Relaxed structures: Pm-3m HoTl(110) on P42/n Zr3Si(100)

3 cells of HoTl(110) on 1 of Zr3Si(100), with [1-10] along [001]; the film is strained by +2.9% and −1.7% in the plane and +0.2% along its normal. The learned potential PET-MAD placed the film on the substrate, for up to three pairs of terminations. DFT then relaxed up to 6 Å on each side of the interface, with the rest of the substrate held and the rest of the film rigid, and the same atoms of each slab alone.

The interface (15 Ho, 12 Si, 15 Tl and 36 Zr atoms), relaxed in r2SCAN+rVV10:
78
Lattice="5.4323 0 0 0 11.0004 0 0 0 43.2" pbc="T T F"
Si 1.233 3.294 7.405
Zr 4.049 3.95 7.402
Zr 2.447 9.944 8.042
Zr 5.357 0.92 8.229
Zr 1.502 5.831 8.464
Zr 5.301 8.582 8.87
Si 4.262 5.96 9.136
Zr 2.705 1.964 9.305
Zr 0.068 3.52 10.058
Si 3.898 10.541 10.188
Zr 2.705 7.916 10.396
Zr 1.224 10.705 10.893
Zr 2.87 4.618 11.204
Zr 0.166 6.68 11.456
Si 1.586 2.272 11.977
Zr 4.24 1.518 12.125
Zr 4.226 9.481 12.729
Si 1.562 8.744 12.891
Zr 0.181 4.31 13.331
Zr 2.897 6.405 13.616
Zr 1.207 0.303 13.946
Zr 2.768 3.122 14.399
Si 3.87 0.465 14.683
Zr 0.052 7.474 14.804
Zr 2.664 9.027 15.548
Si 4.279 5.035 15.67
Zr 5.38 2.378 15.953
Zr 1.509 5.197 16.406
Zr 5.252 10.095 16.736
Zr 2.535 1.19 17.021
Si 1.154 7.757 17.461
Zr 3.923 7.02 17.623
Zr 3.899 3.972 18.241
Si 1.13 3.253 18.39
Zr 2.575 9.772 18.814
Zr 5.209 0.92 19.143
Zr 1.522 5.841 19.487
Zr 0.014 8.613 19.925
Si 4.264 5.999 20.183
Zr 2.584 1.919 20.288
Zr 0.038 3.559 21.044
Si 3.839 10.498 21.089
Zr 3.003 7.97 21.708
Zr 1.127 10.495 22.136
Zr 2.902 4.531 22.219
Zr 0.492 6.442 22.259
Zr 4.146 1.426 22.905
Si 1.436 2.148 22.86
Tl 3.305 6.52 24.526
Tl 3.415 9.919 24.488
Ho 0.411 4.392 24.652
Ho 0.652 8.228 24.845
Ho 0.822 0.697 25.212
Tl 3.198 2.931 25.22
Ho 3.42 8.338 27.422
Ho 3.408 4.817 27.547
Tl 0.695 6.457 27.508
Ho 3.502 0.941 27.565
Tl 0.71 2.855 27.615
Tl 0.707 9.973 27.668
Ho 0.815 0.944 30.218
Tl 3.531 2.777 30.218
Ho 0.815 4.61 30.218
Tl 3.531 6.444 30.218
Ho 0.815 8.277 30.218
Tl 3.531 10.111 30.218
Ho 3.532 0.945 32.891
Tl 0.82 2.776 32.885
Ho 3.532 4.612 32.891
Tl 0.82 6.443 32.885
Ho 3.532 8.279 32.891
Tl 0.82 10.11 32.885
Ho 0.814 0.933 35.56
Ho 0.814 4.599 35.56
Ho 0.814 8.266 35.56
Tl 3.528 2.767 35.703
Tl 3.528 6.434 35.703
Tl 3.528 10.1 35.703

The slab of P42/n Zr3Si(100) alone (12 Si and 36 Zr atoms), relaxed in r2SCAN+rVV10:
48
Lattice="5.4323 0 0 0 11.0004 0 0 0 28.8" pbc="T T F"
Si 1.233 3.294 6.623
Zr 4.049 3.95 6.621
Zr 2.447 9.944 7.26
Zr 5.357 0.92 7.448
Zr 1.502 5.831 7.683
Zr 5.301 8.582 8.088
Si 4.262 5.96 8.355
Zr 2.705 1.964 8.524
Zr 0.068 3.52 9.277
Si 3.898 10.541 9.406
Zr 2.705 7.916 9.614
Zr 1.224 10.705 10.111
Zr 2.87 4.618 10.422
Zr 0.166 6.68 10.675
Si 1.586 2.272 11.196
Zr 4.24 1.518 11.343
Zr 4.226 9.481 11.948
Si 1.562 8.744 12.109
Zr 0.181 4.31 12.549
Zr 2.897 6.405 12.834
Zr 1.207 0.303 13.164
Zr 2.768 3.122 13.618
Si 3.87 0.465 13.901
Zr 0.052 7.474 14.023
Zr 2.664 9.027 14.766
Si 4.279 5.035 14.888
Zr 5.38 2.378 15.171
Zr 1.509 5.197 15.625
Zr 5.252 10.095 15.955
Zr 2.535 1.19 16.24
Si 1.154 7.757 16.68
Zr 3.923 7.02 16.841
Zr 3.926 3.979 17.444
Si 1.157 3.237 17.602
Zr 2.517 9.81 18.132
Zr 5.308 0.88 18.366
Zr 1.491 5.803 18.687
Zr 0.006 8.591 19.186
Si 4.242 5.957 19.37
Zr 2.666 2 19.528
Zr 0.016 3.509 20.255
Si 3.896 10.54 20.468
Zr 2.825 7.906 20.676
Zr 1.187 10.711 21.106
Zr 2.771 4.593 21.359
Zr 0.3 6.502 21.506
Zr 4.107 1.579 22.217
Si 1.464 2.223 22.202

The strained slab of Pm-3m HoTl(110) alone (15 Ho and 15 Tl atoms), relaxed in r2SCAN+rVV10:
30
Lattice="5.4323 0 0 0 11.0004 0 0 0 24" pbc="T T F"
Tl 3.336 2.802 6.579
Tl 3.335 6.468 6.579
Tl 3.336 10.135 6.58
Ho 0.723 0.968 6.666
Ho 0.722 4.634 6.667
Ho 0.722 8.301 6.667
Tl 1.13 2.805 9.296
Tl 1.13 6.472 9.296
Tl 1.13 10.139 9.296
Ho 3.844 0.973 9.357
Ho 3.844 4.64 9.358
Ho 3.844 8.306 9.358
Ho 1.298 0.973 11.975
Tl 4.014 2.807 11.975
Ho 1.298 4.64 11.975
Tl 4.014 6.473 11.975
Ho 1.298 8.307 11.975
Tl 4.014 10.14 11.975
Ho 4.016 0.975 14.648
Tl 1.303 2.806 14.643
Ho 4.016 4.642 14.648
Tl 1.303 6.473 14.643
Ho 4.016 8.309 14.648
Tl 1.303 10.14 14.643
Ho 1.297 0.962 17.317
Ho 1.297 4.629 17.317
Ho 1.297 8.296 17.317
Tl 4.011 2.796 17.461
Tl 4.011 6.463 17.461
Tl 4.011 10.13 17.461

The interface (15 Ho, 12 Si, 15 Tl and 36 Zr atoms), relaxed in r2SCAN+rVV10:
78
Lattice="5.4323 0 0 0 11.0004 0 0 0 43.2" pbc="T T F"
Zr 2.399 10.097 7.319
Zr 5.394 0.808 7.547
Zr 1.536 5.706 7.897
Zr 5.366 8.562 8.195
Si 4.307 5.932 8.416
Zr 2.662 2.015 8.562
Zr 0.022 3.537 9.297
Si 3.898 10.559 9.469
Zr 2.721 7.914 9.631
Zr 1.23 10.694 10.195
Zr 2.831 4.629 10.528
Zr 0.221 6.679 10.749
Si 1.56 2.27 11.228
Zr 4.223 1.529 11.378
Zr 4.215 9.472 12.015
Si 1.568 8.735 12.164
Zr 0.181 4.31 12.605
Zr 2.897 6.405 12.89
Zr 1.207 0.303 13.22
Zr 2.768 3.122 13.673
Si 3.87 0.465 13.956
Zr 0.052 7.474 14.078
Zr 2.664 9.027 14.822
Si 4.279 5.035 14.943
Zr 5.38 2.378 15.227
Zr 1.509 5.197 15.68
Zr 5.252 10.095 16.01
Zr 2.535 1.19 16.295
Si 1.154 7.757 16.735
Zr 3.923 7.02 16.897
Zr 3.923 3.98 17.503
Si 1.154 3.243 17.665
Zr 2.516 9.82 18.065
Zr 5.206 0.939 18.341
Zr 1.511 5.78 18.743
Zr 5.381 8.602 19.179
Si 4.285 5.934 19.492
Zr 2.677 2.063 19.606
Zr 0.035 3.51 20.357
Si 3.86 10.564 20.373
Zr 2.717 7.892 20.55
Zr 1.181 10.812 21.076
Zr 2.802 4.604 21.512
Zr 0.214 6.451 21.872
Si 1.433 2.18 22.307
Zr 4.098 1.498 22.355
Zr 4.136 9.222 22.702
Si 1.38 8.838 22.819
Tl 3.461 6.01 24.246
Ho 0.703 3.992 24.399
Ho 0.918 0.231 24.506
Tl 3.59 2.291 25.171
Ho 0.737 7.543 25.172
Tl 3.55 9.612 25.463
Tl 0.506 2.271 27.532
Ho 3.244 4.166 27.554
Tl 0.53 5.703 27.573
Ho 3.321 7.628 27.709
Tl 0.56 9.583 27.695
Ho 3.234 0.503 27.755
Ho 0.642 0.392 30.302
Tl 3.358 2.226 30.302
Ho 0.642 4.059 30.302
Tl 3.358 5.892 30.302
Ho 0.642 7.726 30.302
Tl 3.358 9.559 30.302
Ho 3.36 0.394 32.975
Tl 0.647 2.225 32.97
Ho 3.36 4.061 32.975
Tl 0.647 5.892 32.97
Ho 3.36 7.728 32.975
Tl 0.647 9.559 32.97
Ho 0.641 0.381 35.644
Ho 0.641 4.048 35.644
Ho 0.641 7.715 35.644
Tl 3.356 2.216 35.788
Tl 3.356 5.882 35.788
Tl 3.356 9.549 35.788

The slab of P42/n Zr3Si(100) alone (12 Si and 36 Zr atoms), relaxed in r2SCAN+rVV10:
48
Lattice="5.4323 0 0 0 11.0004 0 0 0 28.8" pbc="T T F"
Zr 2.399 10.097 6.593
Zr 5.394 0.808 6.821
Zr 1.536 5.706 7.171
Zr 5.366 8.562 7.469
Si 4.307 5.932 7.69
Zr 2.662 2.015 7.836
Zr 0.022 3.537 8.571
Si 3.898 10.559 8.743
Zr 2.721 7.914 8.905
Zr 1.23 10.694 9.469
Zr 2.831 4.629 9.802
Zr 0.221 6.679 10.023
Si 1.56 2.27 10.501
Zr 4.223 1.529 10.652
Zr 4.215 9.472 11.289
Si 1.568 8.735 11.438
Zr 0.181 4.31 11.879
Zr 2.897 6.405 12.164
Zr 1.207 0.303 12.493
Zr 2.768 3.122 12.947
Si 3.87 0.465 13.23
Zr 0.052 7.474 13.352
Zr 2.664 9.027 14.096
Si 4.279 5.035 14.217
Zr 5.38 2.378 14.501
Zr 1.509 5.197 14.954
Zr 5.252 10.095 15.284
Zr 2.535 1.19 15.569
Si 1.154 7.757 16.009
Zr 3.923 7.02 16.171
Zr 3.923 3.98 16.777
Si 1.154 3.243 16.939
Zr 2.562 9.815 17.378
Zr 5.257 0.903 17.671
Zr 1.503 5.796 18.007
Zr 5.407 8.62 18.493
Si 4.267 5.941 18.702
Zr 2.673 1.995 18.849
Zr 0.015 3.494 19.61
Si 3.92 10.558 19.732
Zr 2.779 7.89 19.904
Zr 1.258 10.791 20.547
Zr 2.78 4.592 20.668
Zr 0.141 6.545 20.979
Si 1.535 2.288 21.54
Zr 4.158 1.539 21.593
Zr 4.131 9.328 22.091
Si 1.344 8.663 22.17

The interface (15 Ho, 12 Si, 15 Tl and 36 Zr atoms), relaxed in r2SCAN+rVV10:
78
Lattice="5.4323 0 0 0 11.0004 0 0 0 43.2" pbc="T T F"
Si 1.326 7.858 7.338
Zr 3.991 7.125 7.441
Zr 3.989 3.974 7.992
Si 1.157 3.207 8.06
Zr 2.566 9.917 8.618
Zr 5.33 0.922 8.923
Zr 1.454 5.742 9.015
Zr 5.347 8.62 9.617
Si 4.228 5.944 9.842
Zr 2.677 1.995 9.972
Zr 0.023 3.492 10.722
Si 3.892 10.563 10.872
Zr 2.73 7.892 11.085
Zr 1.228 10.703 11.567
Zr 2.864 4.603 11.908
Zr 0.147 6.674 12.206
Si 1.562 2.257 12.639
Zr 4.226 1.52 12.801
Zr 4.226 9.481 13.407
Si 1.562 8.744 13.569
Zr 0.181 4.31 14.009
Zr 2.897 6.405 14.294
Zr 1.207 0.303 14.624
Zr 2.768 3.122 15.077
Si 3.87 0.465 15.361
Zr 0.052 7.474 15.482
Zr 2.664 9.027 16.226
Si 4.279 5.035 16.348
Zr 5.38 2.378 16.631
Zr 1.509 5.197 17.084
Zr 5.252 10.095 17.414
Zr 2.535 1.19 17.699
Si 1.139 7.764 18.119
Zr 3.91 7.029 18.237
Zr 3.932 3.957 18.934
Si 1.164 3.225 19.12
Zr 2.452 9.814 19.55
Zr 5.2 0.906 19.78
Zr 1.49 5.838 20.093
Zr 5.308 8.679 20.531
Si 4.265 6.003 20.745
Zr 2.697 1.999 21.119
Zr 0.036 3.452 21.805
Si 3.737 10.545 21.9
Zr 2.766 7.923 22.203
Zr 1.029 10.685 22.522
Zr 2.725 4.763 22.586
Zr 0.211 6.639 22.958
Ho 3.325 2.539 24.688
Ho 3.598 10.029 24.776
Tl 0.606 4.402 24.903
Tl 0.683 1.058 25.091
Tl 0.921 8.504 25.067
Ho 3.283 6.327 25.213
Tl 3.111 0.986 27.608
Ho 0.4 6.517 27.565
Ho 0.361 2.876 27.657
Tl 3.09 4.55 27.696
Tl 3.144 8.383 27.67
Ho 0.417 10.192 27.666
Tl 0.29 0.986 30.296
Ho 3.006 2.82 30.296
Tl 0.29 4.653 30.296
Ho 3.006 6.486 30.296
Tl 0.29 8.32 30.296
Ho 3.006 10.153 30.296
Tl 3.011 0.985 32.963
Ho 0.291 2.821 32.968
Tl 3.011 4.652 32.963
Ho 0.291 6.488 32.968
Tl 3.011 8.319 32.963
Ho 0.291 10.155 32.968
Ho 3.005 2.809 35.638
Ho 3.005 6.475 35.638
Ho 3.005 10.142 35.638
Tl 0.287 0.976 35.781
Tl 0.287 4.643 35.781
Tl 0.287 8.31 35.781

The slab of P42/n Zr3Si(100) alone (12 Si and 36 Zr atoms), relaxed in r2SCAN+rVV10:
48
Lattice="5.4323 0 0 0 11.0004 0 0 0 28.8" pbc="T T F"
Si 1.326 7.858 6.576
Zr 3.991 7.125 6.68
Zr 3.989 3.974 7.23
Si 1.157 3.207 7.299
Zr 2.566 9.917 7.856
Zr 5.33 0.922 8.161
Zr 1.454 5.742 8.254
Zr 5.347 8.62 8.855
Si 4.228 5.944 9.081
Zr 2.677 1.995 9.21
Zr 0.023 3.492 9.96
Si 3.892 10.563 10.111
Zr 2.73 7.892 10.323
Zr 1.228 10.703 10.806
Zr 2.864 4.603 11.146
Zr 0.147 6.674 11.444
Si 1.562 2.257 11.878
Zr 4.226 1.52 12.039
Zr 4.226 9.481 12.646
Si 1.562 8.744 12.807
Zr 0.181 4.31 13.247
Zr 2.897 6.405 13.532
Zr 1.207 0.303 13.862
Zr 2.768 3.122 14.316
Si 3.87 0.465 14.599
Zr 0.052 7.474 14.721
Zr 2.664 9.027 15.464
Si 4.279 5.035 15.586
Zr 5.38 2.378 15.869
Zr 1.509 5.197 16.323
Zr 5.252 10.095 16.653
Zr 2.535 1.19 16.938
Si 1.143 7.762 17.384
Zr 3.915 7.029 17.524
Zr 3.943 3.974 18.162
Si 1.174 3.242 18.323
Zr 2.473 9.811 18.799
Zr 5.305 0.879 19.017
Zr 1.494 5.811 19.372
Zr 5.399 8.614 19.911
Si 4.249 5.961 20.053
Zr 2.711 1.992 20.26
Zr 0.054 3.455 20.99
Si 3.827 10.559 21.131
Zr 2.77 7.948 21.345
Zr 1.15 10.837 21.651
Zr 2.78 4.654 21.969
Zr 0.305 6.414 22.208
